Relaxed point defects in GaInN2 (R3m)

Each is one defect in a periodic cell, named by the atoms that it adds and removes. Nearby atoms may have rearranged, and its site needn't be the most stable one. Unless it was free, the lattice is the bulk crystal's, which may come from another functional.

One interstitial N atom (Ga16In16N33, charge -1), loosely relaxed in r2SCAN:
65
Lattice="6.7088 -3.8733 -5.5231 0 7.7467 -5.5231 6.7088 3.8733 5.5231" pbc="T T T"
N 6.687 3.859 -9.14
In 8.365 2.904 -8.301
In 6.688 5.795 -8.298
In 10.081 5.828 -8.24
N 6.685 0.028 -6.098
N 5.022 2.919 -6.113
N 8.343 2.916 -6.114
N 3.48 5.835 -6.091
N 6.681 5.829 -6.121
N 9.876 5.827 -6.086
Ga 4.997 -0.934 -5.5
Ga 8.372 -0.933 -5.497
Ga 3.353 1.934 -5.501
Ga 6.683 1.944 -5.508
Ga 10.014 1.933 -5.498
Ga 1.855 4.803 -5.477
Ga 11.502 4.79 -5.467
Ga 5.063 4.856 -5.498
Ga 8.295 4.85 -5.499
N 5.004 -0.971 -3.577
N 8.374 -0.973 -3.574
N 3.347 1.936 -3.582
N 6.685 1.936 -3.586
N 10.023 1.935 -3.58
N 1.676 4.818 -3.56
N 5.018 4.847 -3.573
N 8.347 4.843 -3.575
N 11.689 4.813 -3.552
N 6.688 7.74 -3.587
N 3.339 7.764 -3.574
N 10.037 7.76 -3.578
In 13.395 3.866 -2.751
In 11.719 6.774 -2.778
In 1.663 0.962 -2.738
In 5.015 0.958 -2.748
In 8.357 0.957 -2.747
In 11.712 0.965 -2.739
In 3.351 3.861 -2.735
In 6.682 3.868 -2.747
In 10.015 3.859 -2.732
In 5.01 6.79 -2.735
In 8.366 6.786 -2.741
In 10.011 9.699 -2.726
N 5.882 9.909 -0.794
N 7.45 9.92 -0.792
N 5.019 0.999 -0.584
N 8.356 0.997 -0.583
N 1.687 1.068 -0.582
N 11.69 1.066 -0.583
N 3.323 3.905 -0.585
N 6.688 3.899 -0.593
N 10.046 3.905 -0.585
N 4.973 6.745 -0.562
N 8.394 6.754 -0.566
Ga 3.33 0.025 0.022
Ga 6.687 0.012 0.013
Ga 10.047 0.014 0.018
Ga 13.395 0.024 -0.027
Ga 4.996 2.941 -0.014
Ga 8.378 2.937 -0.012
Ga 6.686 5.822 0.032
N 4.986 2.944 1.875
N 8.392 2.941 1.876
N 6.688 5.805 1.949
In 6.687 1.964 2.675

One interstitial N atom (Ga16In16N33, charge -3), loosely relaxed in r2SCAN:
65
Lattice="6.7088 -3.8733 -5.5231 0 7.7467 -5.5231 6.7088 3.8733 5.5231" pbc="T T T"
N 6.616 3.813 -9.229
In 5.039 2.905 -8.266
In 8.388 2.985 -8.239
In 6.776 5.766 -8.237
In 9.999 5.765 -8.239
N 8.388 4.845 -7.379
N 6.666 -0.032 -6.129
N 5.024 2.905 -6.077
N 3.3 5.797 -6.13
N 8.386 2.596 -5.991
N 6.441 5.966 -5.977
N 10.335 5.967 -5.98
Ga 8.383 4.84 -5.588
Ga 5.037 -0.967 -5.505
Ga 3.357 1.941 -5.511
Ga 6.713 1.87 -5.467
Ga 10.06 1.871 -5.467
Ga 1.679 4.852 -5.504
Ga 4.973 4.884 -5.465
Ga 11.801 4.886 -5.466
Ga 6.648 7.778 -5.466
Ga 10.128 7.779 -5.467
N 8.387 -0.868 -3.709
N 3.451 7.686 -3.706
N 5.053 -0.983 -3.584
N 3.351 1.935 -3.592
N 8.386 4.837 -3.64
N 1.678 4.871 -3.582
N 6.684 1.925 -3.538
N 10.089 1.924 -3.538
N 5.012 4.817 -3.535
N 11.759 4.817 -3.536
N 6.718 7.771 -3.537
N 10.054 7.77 -3.537
In 6.714 3.87 -2.772
In 10.058 3.87 -2.773
In 8.386 6.769 -2.772
In 3.37 -1.924 -2.747
In 5.027 0.945 -2.745
In 8.386 0.95 -2.742
In 0.022 3.878 -2.745
In 3.332 3.878 -2.744
In 5.026 6.778 -2.741
N 1.68 0.974 -0.625
N 5.024 1.029 -0.605
N 8.388 0.978 -0.556
N 11.753 1.03 -0.606
N 3.401 3.842 -0.605
N 6.721 3.884 -0.589
N 10.055 3.884 -0.589
N 5.042 6.779 -0.553
N 8.388 6.774 -0.586
N 6.768 9.671 -0.607
Ga 3.376 -0.007 -0.028
Ga 1.679 2.932 -0.03
Ga 5.03 2.906 0.018
Ga 8.388 2.904 0.009
Ga 6.709 5.815 0.011
N 5.012 2.891 1.938
N 8.387 2.904 1.928
N 6.713 5.808 1.931
In 6.694 1.95 2.777
In 5.038 4.818 2.777
In 8.386 4.837 2.751
Ga 6.692 3.868 5.496

One interstitial N atom (Ga16In16N33, charge +2, atomic moments summing to 0.7 μB), loosely relaxed in r2SCAN:
65
Lattice="6.7088 -3.8733 -5.5231 0 7.7467 -5.5231 6.7088 3.8733 5.5231" pbc="T T T"
N 6.701 3.901 -9.076
In 3.35 5.814 -8.259
In 10.013 5.824 -8.259
In 8.38 2.923 -8.245
N 6.683 0.032 -6.104
N 5.014 2.92 -6.113
N 8.344 2.914 -6.083
N 3.418 5.839 -6.088
N 6.684 5.814 -6.09
N 9.943 5.808 -6.087
Ga 5.009 -0.91 -5.485
Ga 8.376 -0.884 -5.486
Ga 3.366 1.936 -5.492
Ga 9.982 1.901 -5.472
Ga 6.673 1.952 -5.491
Ga 5.061 4.838 -5.489
Ga 8.291 4.835 -5.473
Ga 6.697 7.727 -5.538
Ga 10.032 7.763 -5.477
Ga 6.753 -3.474 -5.398
Ga 11.314 4.612 -5.421
Ga 1.995 4.722 -5.383
N 5.011 -0.956 -3.569
N 8.352 -0.947 -3.569
N 3.337 1.944 -3.575
N 6.68 1.946 -3.572
N 10.03 1.946 -3.556
N 5.01 4.834 -3.571
N 8.358 4.845 -3.556
N 11.7 4.84 -3.599
N 6.69 7.68 -3.598
N 3.342 7.765 -3.56
N 10.04 7.757 -3.567
N 1.679 4.849 -3.536
In 13.392 3.886 -2.751
In 11.719 6.785 -2.763
In 6.683 -1.895 -2.711
In 1.657 1.002 -2.742
In 5.012 0.98 -2.738
In 8.35 0.985 -2.731
In 11.714 0.999 -2.727
In 3.357 3.859 -2.709
In 6.686 3.872 -2.729
In 10.02 3.871 -2.708
In 4.996 6.761 -2.741
In 8.384 6.776 -2.726
N 6.16 9.49 -0.911
N 5.03 1.001 -0.563
N 8.371 0.991 -0.559
N 11.731 1.013 -0.555
N 1.716 1.075 -0.572
N 3.321 3.899 -0.567
N 6.69 3.899 -0.558
N 10.055 3.9 -0.565
N 4.945 6.711 -0.569
N 8.382 6.795 -0.556
N 7.141 9.968 -0.38
Ga 3.371 0.042 0.049
Ga 8.398 2.944 -0.004
Ga 4.978 2.955 -0.014
Ga 6.678 5.821 0.049
N 8.404 2.941 1.941
N 4.942 2.959 1.919
N 6.681 5.824 1.958
In 6.661 1.937 2.313

One interstitial N atom (Ga16In16N33, charge -2, atomic moments summing to 0.8 μB), loosely relaxed in r2SCAN:
65
Lattice="6.7088 -3.8733 -5.5231 0 7.7467 -5.5231 6.7088 3.8733 5.5231" pbc="T T T"
N 6.638 3.845 -9.183
In 5.037 2.902 -8.269
In 3.365 5.809 -8.271
In 8.383 2.988 -8.207
N 8.382 4.921 -7.331
N 6.667 -0.028 -6.133
N 5.022 2.898 -6.085
N 3.308 5.808 -6.119
N 8.389 2.638 -5.974
N 6.469 5.914 -6.025
N 10.311 5.916 -6.021
Ga 5.031 -0.97 -5.511
Ga 3.354 1.935 -5.509
Ga 6.708 1.871 -5.467
Ga 10.069 1.871 -5.467
Ga 8.389 4.794 -5.528
Ga 1.681 4.857 -5.497
Ga 4.968 4.859 -5.483
Ga 6.663 7.759 -5.489
Ga 10.114 7.76 -5.488
N 8.387 -0.861 -3.715
N 3.422 7.721 -3.654
N 5.035 -0.97 -3.591
N 3.345 1.937 -3.59
N 5.014 4.826 -3.556
N 8.387 4.835 -3.606
N 11.76 4.824 -3.555
N 1.678 4.889 -3.574
N 6.713 7.753 -3.561
N 10.058 7.755 -3.56
N 6.675 1.926 -3.54
N 10.098 1.925 -3.54
In 6.755 -1.933 -2.763
In 10.015 -1.931 -2.755
In 8.386 0.971 -2.753
In 0.024 3.881 -2.754
In 3.333 3.881 -2.755
In 6.702 3.869 -2.765
In 10.071 3.868 -2.766
In 8.386 6.775 -2.762
In 5.013 0.954 -2.738
In 5.025 6.776 -2.743
In 6.699 9.682 -2.749
N 1.679 0.976 -0.614
N 5.021 1.007 -0.591
N 8.388 0.96 -0.569
N 11.755 1.009 -0.593
N 3.401 3.845 -0.611
N 6.722 3.875 -0.588
N 10.054 3.876 -0.588
N 5.047 6.771 -0.56
N 8.389 6.779 -0.582
N 6.763 9.679 -0.599
Ga 3.361 0 -0.001
Ga 1.679 2.937 -0.043
Ga 5.035 2.903 0.013
Ga 8.388 2.894 0.009
Ga 6.715 5.807 0.014
Ga 5.101 8.734 0.041
N 5.028 2.901 1.933
N 8.387 2.892 1.929
N 6.72 5.809 1.933
In 5.051 4.827 2.784
In 8.387 4.826 2.755
Ga 6.704 3.871 5.518

One interstitial Ga atom (Ga17In16N32, charge +3), loosely relaxed in r2SCAN:
65
Lattice="6.7088 -3.8733 -5.5231 0 7.7467 -5.5231 6.7088 3.8733 5.5231" pbc="T T T"
N 6.807 3.927 -9.099
In 5.038 2.905 -8.22
In 8.386 2.702 -8.073
In 6.54 5.903 -8.071
In 10.234 5.904 -8.069
N 6.685 0.053 -6.086
N 5.048 2.919 -6.065
N 3.38 5.765 -6.089
N 8.388 2.917 -5.997
N 6.712 5.817 -5.994
N 10.063 5.816 -5.993
Ga 8.387 -0.723 -5.584
Ga 3.564 7.629 -5.588
Ga 13.213 7.63 -5.586
Ga 5.019 -0.954 -5.484
Ga 3.349 1.936 -5.49
Ga 1.678 4.824 -5.484
Ga 6.688 1.967 -5.437
Ga 10.088 1.965 -5.438
Ga 5.038 4.813 -5.435
Ga 8.387 4.848 -5.422
Ga 11.737 4.813 -5.436
Ga 6.74 7.764 -5.439
Ga 10.035 7.765 -5.438
N 8.387 -1.08 -3.58
N 5 -0.953 -3.567
N 3.355 1.929 -3.565
N 1.678 4.793 -3.568
N 3.257 7.8 -3.578
N 6.725 1.921 -3.532
N 10.047 1.92 -3.532
N 8.386 4.838 -3.524
N 5.024 4.859 -3.529
N 11.748 4.859 -3.529
N 6.687 7.736 -3.534
N 10.086 7.737 -3.532
In 5.027 0.99 -2.744
In 8.386 0.96 -2.696
In 11.747 0.991 -2.743
In 3.374 3.844 -2.74
In 13.398 3.845 -2.739
In 6.713 3.872 -2.707
In 10.06 3.872 -2.707
In 5.026 6.778 -2.697
In 8.387 6.771 -2.71
In 6.737 9.671 -2.742
In 10.038 9.671 -2.742
N 1.68 0.966 -0.568
N 5.084 0.977 -0.567
N 11.692 0.976 -0.566
N 3.382 3.924 -0.563
N 6.687 9.64 -0.566
N 8.388 0.961 -0.541
N 6.709 3.878 -0.546
N 10.067 3.877 -0.547
N 5.02 6.792 -0.542
N 8.388 6.784 -0.549
Ga 5.049 2.919 0.04
Ga 8.388 2.918 0.036
Ga 6.717 5.81 0.035
Ga 1.678 0.967 1.321
N 5.065 2.92 1.958
N 8.387 2.9 1.96
N 6.71 5.803 1.959
In 8.387 4.835 2.743

One interstitial In atom (Ga16In17N32, charge +3), loosely relaxed in r2SCAN:
65
Lattice="6.7088 -3.8733 -5.5231 0 7.7467 -5.5231 6.7088 3.8733 5.5231" pbc="T T T"
N 6.667 3.876 -9.164
In 6.688 5.845 -8.228
In 5.045 2.883 -8.102
N 9.831 5.987 -6.154
N 6.737 0.059 -6.093
N 8.395 2.919 -6.116
N 3.344 5.818 -6.122
N 6.656 5.81 -6.092
N 5.035 2.914 -6.043
Ga 5.054 -0.898 -5.494
Ga 8.471 -0.817 -5.516
Ga 3.365 1.91 -5.483
Ga 10.05 1.904 -5.5
Ga 6.738 1.959 -5.483
Ga 1.737 4.817 -5.485
Ga 8.311 4.801 -5.489
Ga 5 4.857 -5.486
Ga 3.409 7.755 -5.503
Ga 7.063 -3.268 -5.407
In 11.694 6.838 -5.362
Ga 9.252 7.66 -5.372
N 10.085 7.694 -3.659
N 5.027 -0.971 -3.585
N 8.35 -0.969 -3.612
N 3.371 1.937 -3.59
N 6.705 1.941 -3.589
N 10.085 1.932 -3.577
N 1.684 4.844 -3.58
N 5.032 4.827 -3.589
N 8.391 4.826 -3.581
N 11.768 4.865 -3.634
N 6.739 7.706 -3.611
N 3.347 7.751 -3.58
In 10.031 -1.921 -2.791
In 5.034 0.972 -2.762
In 8.379 0.977 -2.798
In 3.366 3.866 -2.757
In 6.701 3.861 -2.755
In 10.067 3.866 -2.764
In 1.679 6.773 -2.763
In 5.03 6.757 -2.798
In 6.708 9.642 -2.784
In 10.071 9.671 -2.773
In 0.053 3.86 -2.7
In 8.365 6.721 -2.684
N 4.986 0.998 -0.595
N 1.919 1.136 -0.644
N 8.122 1.091 -0.647
N 12.053 1.091 -0.639
N 6.717 3.838 -0.591
N 3.397 3.913 -0.592
N 10.075 3.868 -0.593
N 5.065 6.531 -0.641
N 8.418 6.753 -0.563
N 6.662 9.454 -0.62
Ga 6.519 0.005 0.005
Ga 5.033 2.913 0.028
Ga 8.364 2.95 0.022
Ga 6.793 5.676 0.011
Ga 5.429 8.15 0.122
N 8.386 2.88 1.943
N 6.74 5.833 1.913
N 5.034 2.897 1.96
In 8.413 4.835 2.724
In 5.076 4.851 2.736

One interstitial In atom (Ga16In17N32, charge +1), loosely relaxed in r2SCAN:
65
Lattice="6.7088 -3.8733 -5.5231 0 7.7467 -5.5231 6.7088 3.8733 5.5231" pbc="T T T"
N 6.736 3.89 -9.044
In 5.034 2.905 -8.283
In 8.392 2.859 -8.241
In 3.394 5.836 -8.244
In 6.673 5.838 -8.242
In 11.738 6.765 -6.729
N 6.712 0.027 -6.102
N 5.035 2.906 -6.117
N 8.362 2.893 -6.096
N 3.386 5.801 -6.102
N 6.679 5.8 -6.1
N 9.936 5.787 -6.107
Ga 5.036 -0.885 -5.491
Ga 8.388 -0.907 -5.533
Ga 3.379 1.942 -5.496
Ga 6.691 1.943 -5.497
Ga 10.013 1.908 -5.53
Ga 1.77 4.798 -5.485
Ga 5.032 4.822 -5.496
Ga 8.294 4.794 -5.484
Ga 3.408 7.716 -5.531
Ga 6.655 7.716 -5.531
N 5.032 -0.946 -3.584
N 8.308 -0.926 -3.623
N 3.369 1.944 -3.582
N 6.696 1.944 -3.583
N 9.994 1.986 -3.618
N 1.703 4.83 -3.578
N 5.032 4.833 -3.58
N 8.36 4.83 -3.576
N 3.349 7.666 -3.618
N 6.717 7.666 -3.619
N 11.743 4.813 -3.522
N 10.036 7.759 -3.519
In 1.702 0.98 -2.752
In 8.363 0.982 -2.752
In 5.032 0.985 -2.741
In 0.046 3.891 -2.72
In 3.375 3.862 -2.737
In 6.689 3.861 -2.736
In 10.02 3.894 -2.722
In 8.379 6.731 -2.714
In 5.033 6.757 -2.749
N 1.79 1.035 -0.584
N 5.033 0.984 -0.563
N 8.278 1.032 -0.584
N 11.756 1.064 -0.597
N 3.366 3.873 -0.56
N 6.705 3.87 -0.56
N 10.068 3.899 -0.58
N 5.037 6.658 -0.579
N 8.418 6.768 -0.572
N 6.83 9.66 -0.584
Ga 5.035 2.908 0.021
Ga 8.392 2.963 -0.012
Ga 6.768 5.779 -0.008
Ga 0.264 0.143 0.155
Ga 9.787 0.117 0.159
Ga 5.045 8.424 0.155
N 8.467 2.944 1.899
N 6.785 5.859 1.903
N 5.032 2.916 2.017
In 3.172 1.84 2.597
In 6.891 1.837 2.598
In 5.037 5.051 2.594

One interstitial In atom (Ga16In17N32, charge +2, atomic moments summing to 0.7 μB), loosely relaxed in r2SCAN:
65
Lattice="6.7088 -3.8733 -5.5231 0 7.7467 -5.5231 6.7088 3.8733 5.5231" pbc="T T T"
N 6.735 3.888 -9.042
In 5.033 2.905 -8.277
In 3.395 5.836 -8.244
In 6.669 5.838 -8.243
In 11.739 6.772 -6.74
N 6.71 0.028 -6.101
N 5.035 2.91 -6.116
N 8.366 2.898 -6.1
N 3.379 5.802 -6.103
N 6.686 5.802 -6.101
N 9.96 5.794 -6.12
Ga 5.035 -0.878 -5.489
Ga 8.386 -0.905 -5.531
Ga 3.379 1.949 -5.493
Ga 6.691 1.949 -5.493
Ga 10.011 1.911 -5.529
Ga 1.766 4.798 -5.486
Ga 5.032 4.824 -5.495
Ga 8.299 4.796 -5.486
Ga 3.408 7.717 -5.531
Ga 6.656 7.716 -5.53
N 5.032 -0.946 -3.585
N 8.305 -0.926 -3.62
N 3.37 1.943 -3.581
N 6.696 1.943 -3.581
N 9.992 1.985 -3.617
N 1.701 4.828 -3.583
N 5.033 4.827 -3.581
N 8.363 4.826 -3.582
N 3.351 7.657 -3.618
N 6.717 7.655 -3.618
N 11.742 4.813 -3.515
N 10.037 7.758 -3.518
In 1.707 0.982 -2.752
In 8.361 0.983 -2.752
In 5.033 6.747 -2.752
In 5.033 0.986 -2.74
In 0.048 3.892 -2.718
In 3.376 3.86 -2.738
In 6.69 3.861 -2.737
In 10.018 3.893 -2.719
In 1.682 6.727 -2.719
In 8.382 6.724 -2.716
N 1.784 1.034 -0.585
N 5.033 0.985 -0.558
N 8.282 1.033 -0.584
N 11.753 1.057 -0.604
N 3.367 3.874 -0.557
N 6.704 3.872 -0.557
N 10.068 3.9 -0.579
N 5.036 6.663 -0.583
N 8.413 6.772 -0.576
N 6.806 9.662 -0.596
Ga 5.035 2.909 0.022
Ga 8.393 2.967 -0.008
Ga 6.769 5.783 -0.006
Ga 0.266 0.148 0.163
Ga 9.785 0.126 0.166
Ga 5.044 8.415 0.17
N 8.469 2.945 1.903
N 6.788 5.86 1.905
N 5.034 2.908 2.042
In 3.162 1.828 2.58
In 6.902 1.826 2.582
In 5.036 5.06 2.582

N in place of one Ga atom (Ga15In16N33, charge +2), loosely relaxed in r2SCAN:
64
Lattice="6.7088 -3.8733 -5.5231 0 7.7467 -5.5231 6.7088 3.8733 5.5231" pbc="T T T"
N 6.555 3.785 -9.618
In 3.331 5.82 -8.26
In 10.045 5.795 -8.278
N 8.375 2.918 -6.181
N 6.708 5.806 -6.18
N 6.75 0.018 -6.099
N 5.076 2.939 -6.121
N 3.385 5.848 -6.098
N 9.995 5.777 -6.103
Ga 3.388 1.962 -5.497
Ga 6.744 1.953 -5.503
Ga 8.331 4.815 -5.526
Ga 5.06 4.872 -5.504
Ga 5.099 -0.8 -5.428
Ga 1.853 4.823 -5.429
Ga 11.584 4.815 -5.443
N 12.844 7.421 -5.357
Ga 9.965 7.635 -5.444
N 5.011 -0.96 -3.559
N 8.379 -0.988 -3.598
N 6.735 1.938 -3.588
N 3.399 1.964 -3.61
N 1.67 4.818 -3.561
N 8.38 4.835 -3.599
N 11.729 4.834 -3.551
N 5.048 4.86 -3.589
N 3.334 7.743 -3.598
N 10.103 1.911 -3.543
N 10.052 7.74 -3.549
N 6.709 7.793 -3.541
In 6.694 -1.956 -2.869
In 1.652 6.773 -2.868
In 5.017 6.79 -2.75
In 8.391 0.946 -2.749
In 1.729 0.996 -2.703
In 5.049 0.999 -2.721
In 10.032 3.848 -2.732
In 13.412 3.843 -2.737
In 3.388 3.873 -2.719
In 6.706 3.868 -2.739
In 11.675 6.738 -2.719
In 8.352 6.759 -2.735
N 5.129 1.001 -0.571
N 8.448 0.979 -0.568
N 1.927 1.118 -0.645
N 3.424 3.947 -0.571
N 6.751 3.905 -0.568
N 10.097 3.869 -0.566
N 5.061 6.832 -0.572
N 8.393 6.82 -0.569
N 11.945 0.572 -0.431
N 6.464 10.068 -0.426
Ga 6.738 0.03 0.026
Ga 3.392 0.088 -0.011
Ga 1.766 2.902 -0.01
Ga 5.068 2.931 0.021
Ga 8.4 2.916 0.049
Ga 3.386 5.827 0.025
Ga 6.718 5.827 0.046
N 5.008 2.886 1.945
N 8.38 2.925 1.972
N 6.723 5.79 1.969
In 6.69 2.01 2.809
In 5.084 4.786 2.799

N in place of one Ga atom (Ga15In16N33, charge -2), loosely relaxed in r2SCAN:
64
Lattice="6.7088 -3.8733 -5.5231 0 7.7467 -5.5231 6.7088 3.8733 5.5231" pbc="T T T"
In 5.153 3.013 -8.366
In 8.192 3.072 -8.374
In 6.723 5.598 -8.256
In 6.714 0.019 -8.226
In 3.349 5.812 -8.215
In 10.06 5.801 -8.222
N 6.718 0.005 -6.056
N 5.049 2.906 -6.108
N 8.384 2.905 -6.093
N 3.375 5.806 -6.052
N 6.72 5.809 -6.046
N 10.056 5.792 -6.046
Ga 5.01 -0.877 -5.452
Ga 10.037 1.946 -5.479
Ga 3.387 1.953 -5.476
Ga 6.72 1.953 -5.493
Ga 1.656 4.816 -5.479
Ga 5.045 4.833 -5.473
Ga 8.371 4.816 -5.466
Ga 6.732 7.722 -5.466
Ga 3.421 7.779 -5.473
Ga 9.986 7.712 -5.428
N 13.002 7.501 -4.855
N 6.697 1.922 -3.558
N 3.377 1.955 -3.569
N 6.698 7.716 -3.558
N 5.077 -1.023 -3.529
N 8.347 -1.019 -3.533
N 10.017 1.952 -3.541
N 5.02 4.833 -3.541
N 8.376 4.836 -3.533
N 1.65 4.931 -3.536
N 11.748 4.877 -3.531
N 3.337 7.734 -3.531
N 10.035 7.737 -3.504
In 11.715 0.988 -2.754
In 5.021 0.949 -2.695
In 8.356 0.932 -2.714
In 1.69 0.97 -2.66
In 3.32 3.893 -2.702
In 6.696 3.856 -2.717
In 10.07 3.897 -2.709
In 5.016 6.771 -2.685
In 8.358 6.771 -2.665
In 6.709 9.669 -2.705
N 2.133 1.176 -0.664
N 6.712 9.231 -0.689
N 11.482 1.094 -0.579
N 5.14 0.968 -0.536
N 8.374 0.968 -0.54
N 3.383 3.934 -0.531
N 6.721 3.873 -0.541
N 10.057 3.903 -0.536
N 5.005 6.717 -0.515
N 8.424 6.719 -0.51
N 12.884 0.647 -0.178
Ga 1.732 2.872 0.048
Ga 5.031 2.901 0.042
Ga 5.067 8.669 0.049
Ga 8.39 2.909 0.063
Ga 6.719 5.808 0.069
N 5.024 2.908 1.979
N 8.389 2.913 1.979
N 6.717 5.815 2.001

N in place of one Ga atom (Ga15In16N33, charge +3, atomic moments summing to 0.7 μB), loosely relaxed in r2SCAN:
64
Lattice="6.7088 -3.8733 -5.5231 0 7.7467 -5.5231 6.7088 3.8733 5.5231" pbc="T T T"
N 6.58 3.797 -9.626
In 10.039 5.793 -8.272
N 8.372 2.916 -6.173
N 6.703 5.804 -6.174
N 6.742 0.019 -6.098
N 5.066 2.934 -6.117
N 3.378 5.842 -6.1
N 9.995 5.778 -6.104
Ga 8.46 -0.861 -5.492
Ga 3.379 1.956 -5.499
Ga 6.734 1.963 -5.499
Ga 10.088 1.962 -5.493
Ga 8.329 4.815 -5.52
Ga 5.061 4.859 -5.499
Ga 6.739 7.765 -5.493
Ga 5.088 -0.805 -5.425
Ga 1.845 4.813 -5.426
Ga 11.579 4.815 -5.44
N 12.868 7.434 -5.369
Ga 9.96 7.629 -5.441
N 5.007 -0.963 -3.558
N 8.367 -0.992 -3.587
N 6.736 1.941 -3.587
N 3.399 1.962 -3.595
N 1.667 4.814 -3.56
N 8.381 4.836 -3.597
N 11.729 4.839 -3.551
N 5.05 4.861 -3.587
N 3.322 7.738 -3.588
N 10.055 7.736 -3.551
N 10.092 1.912 -3.544
N 6.702 7.784 -3.543
In 6.681 -1.958 -2.851
In 1.714 0.987 -2.802
In 1.644 6.76 -2.848
In 5.062 0.993 -2.733
In 8.386 0.953 -2.739
In 13.406 3.848 -2.739
In 3.392 3.885 -2.731
In 6.71 3.871 -2.737
In 10.031 3.851 -2.731
In 11.678 6.74 -2.72
In 5.018 6.784 -2.739
In 8.352 6.757 -2.733
In 10.041 9.683 -2.741
N 2.091 1.217 -0.705
N 5.113 1 -0.577
N 8.437 0.97 -0.565
N 3.417 3.937 -0.576
N 6.745 3.9 -0.564
N 10.091 3.865 -0.563
N 5.051 6.828 -0.567
N 8.387 6.814 -0.564
N 11.96 0.584 -0.438
N 6.479 10.075 -0.434
Ga 3.476 0.022 0.028
Ga 5.072 2.934 0.024
Ga 8.394 2.905 0.041
Ga 6.707 5.826 0.041
N 4.995 2.879 1.94
N 8.372 2.904 1.973
N 6.702 5.792 1.973
In 6.673 1.994 2.8
In 5.062 4.779 2.793

N in place of one Ga atom (Ga15In16N33, charge +1, atomic moments summing to 0.8 μB), loosely relaxed in r2SCAN:
64
Lattice="6.7088 -3.8733 -5.5231 0 7.7467 -5.5231 6.7088 3.8733 5.5231" pbc="T T T"
N 6.552 3.769 -9.541
In 10.054 5.802 -8.272
N 8.371 2.915 -6.178
N 6.702 5.802 -6.187
N 6.752 0.011 -6.099
N 5.064 2.935 -6.126
N 9.996 5.774 -6.099
N 3.37 5.858 -6.098
Ga 6.731 1.948 -5.51
Ga 3.382 1.969 -5.504
Ga 8.335 4.819 -5.527
Ga 5.041 4.869 -5.514
Ga 5.111 -0.871 -5.444
Ga 11.623 4.844 -5.449
Ga 1.761 4.899 -5.45
N 12.931 7.457 -5.369
Ga 10.007 7.644 -5.44
N 5.019 -0.974 -3.564
N 8.387 -0.983 -3.599
N 6.732 1.934 -3.591
N 3.395 1.961 -3.613
N 1.662 4.833 -3.564
N 8.368 4.83 -3.597
N 5.04 4.862 -3.595
N 3.342 7.75 -3.597
N 10.105 1.902 -3.541
N 11.713 4.819 -3.546
N 10.03 7.73 -3.537
N 6.702 7.795 -3.544
In 6.705 -1.988 -2.887
In 1.638 6.794 -2.873
In 8.39 0.943 -2.744
In 1.723 0.992 -2.706
In 5.044 0.984 -2.734
In 10.029 3.846 -2.735
In 3.373 3.878 -2.736
In 6.694 3.865 -2.74
In 13.407 3.852 -2.74
In 11.69 6.745 -2.743
In 5.014 6.79 -2.746
In 8.344 6.757 -2.727
In 10.042 9.683 -2.739
N 1.938 1.125 -0.651
N 5.132 1.003 -0.578
N 8.451 0.973 -0.566
N 6.755 3.907 -0.568
N 10.104 3.858 -0.567
N 3.427 3.95 -0.579
N 5.057 6.835 -0.569
N 8.377 6.843 -0.562
N 11.921 0.575 -0.421
N 6.498 10.012 -0.421
Ga 6.743 0.027 0.024
Ga 3.397 0.09 -0.01
Ga 1.769 2.906 -0.01
Ga 5.071 2.935 0.025
Ga 8.408 2.911 0.047
Ga 3.389 5.832 0.026
Ga 6.715 5.836 0.049
N 5.019 2.895 1.95
N 8.383 2.923 1.967
N 6.721 5.793 1.97
In 6.699 2.008 2.828
In 5.091 4.791 2.835

N in place of one In atom (Ga16In15N33, charge +2), loosely relaxed in r2SCAN:
64
Lattice="6.7088 -3.8733 -5.5231 0 7.7467 -5.5231 6.7088 3.8733 5.5231" pbc="T T T"
Ga 6.709 3.871 -11.023
N 6.707 3.865 -9.087
In 6.707 0.009 -8.263
In 3.367 5.796 -8.258
In 10.048 5.797 -8.258
N 5.028 2.905 -6.13
N 8.388 2.906 -6.131
N 6.708 5.819 -6.128
N 6.708 0.051 -6.049
N 3.404 5.784 -6.046
N 10.013 5.784 -6.045
Ga 6.708 1.988 -5.632
Ga 5.077 4.815 -5.622
Ga 8.339 4.816 -5.623
Ga 5.007 -0.942 -5.49
Ga 8.409 -0.942 -5.491
Ga 1.689 4.804 -5.489
Ga 11.729 4.805 -5.487
Ga 3.392 7.754 -5.49
Ga 10.026 7.754 -5.489
N 5.04 -0.872 -3.552
N 8.374 -0.873 -3.553
N 3.376 1.938 -3.588
N 10.039 1.938 -3.587
N 6.707 2.507 -3.559
N 5.522 4.549 -3.555
N 7.892 4.549 -3.554
N 1.771 4.792 -3.553
N 11.643 4.793 -3.552
N 3.439 7.682 -3.553
N 6.708 7.72 -3.585
N 9.977 7.682 -3.552
N 6.707 3.867 -3.483
In 6.707 -1.918 -2.794
In 1.702 6.758 -2.796
In 11.713 6.758 -2.795
In 1.686 0.968 -2.721
In 11.728 0.968 -2.72
In 5.063 1.083 -2.713
In 8.352 1.082 -2.713
In 3.47 3.828 -2.712
In 9.943 3.828 -2.712
In 5.121 6.687 -2.712
In 8.294 6.687 -2.712
In 6.707 9.665 -2.718
N 5.056 0.994 -0.568
N 8.362 0.994 -0.567
N 3.386 3.885 -0.57
N 10.031 3.885 -0.569
N 5.038 6.747 -0.567
N 8.378 6.745 -0.568
N 1.698 0.979 -0.532
N 11.72 0.979 -0.531
N 6.709 3.872 -0.512
N 6.709 9.661 -0.53
Ga 6.708 0.019 0.021
Ga 3.368 5.803 0.017
Ga 10.048 5.803 0.016
Ga 5.107 2.949 0.057
Ga 8.31 2.949 0.058
Ga 6.708 5.723 0.056
N 5.015 2.89 2.004
N 8.4 2.889 2.004
N 6.707 5.819 2.002
